Relaxed structures: I-42d AgInTe2(110) on Fd-3m C(100)

1 cell of AgInTe2(110) on 9 of C(100), with [1-1-1] along [011]; the film is strained by +1.7% and −3.8% in the plane and +1.1% along its normal. The learned potential PET-MAD placed the film on the substrate, for up to three pairs of terminations. DFT then relaxed up to 6 Å on each side of the interface, with the rest of the substrate held and the rest of the film rigid, and the same atoms of each slab alone.

The strained slab of I-42d AgInTe2(110) alone (10 Ag, 10 In and 20 Te atoms), relaxed in r2SCAN+rVV10:
40
Lattice="-7.5494 0 0 -2.5165 -7.5494 0 0 0 35.84" pbc="T T F"
Te -3.198 -5.466 6.981
Te -5.718 -1.716 7.477
In -8.646 -6.613 8.207
Ag -3.372 -3.083 8.223
Ag -3.965 -6.194 9.512
In -6.869 -2.69 9.81
Te -6.732 -5.5 9.872
Te -1.857 -1.531 9.861
Ag -8.094 -6.408 12.116
Te -3.128 -5.421 12.095
In -3.082 -2.613 12.128
Te -5.679 -1.625 12.13
In -4.342 -6.385 14.427
Te -6.94 -5.399 14.426
Ag -6.838 -2.634 14.436
Te -1.87 -1.644 14.46
Te -5.644 -1.646 16.738
In -8.115 -6.388 16.772
Te -3.163 -5.4 16.773
Ag -3.061 -2.633 16.759
Ag -4.321 -6.409 19.079
Te -6.902 -5.419 19.103
In -6.859 -2.61 19.07
Te -1.907 -1.624 19.07
Ag -8.094 -6.408 21.402
Te -3.128 -5.421 21.381
In -3.082 -2.613 21.415
Te -5.679 -1.625 21.416
In -4.342 -6.385 23.713
Te -6.94 -5.399 23.713
Ag -6.838 -2.634 23.723
Te -1.87 -1.644 23.746
In -8.137 -6.476 26.03
Te -3.112 -5.288 25.971
Te -5.478 -1.728 25.977
Ag -2.691 -2.423 26.322
Ag -4.592 -6.883 27.595
In -7.428 -2.856 27.608
Te -6.969 -5.494 28.361
Te -1.96 -1.698 28.878
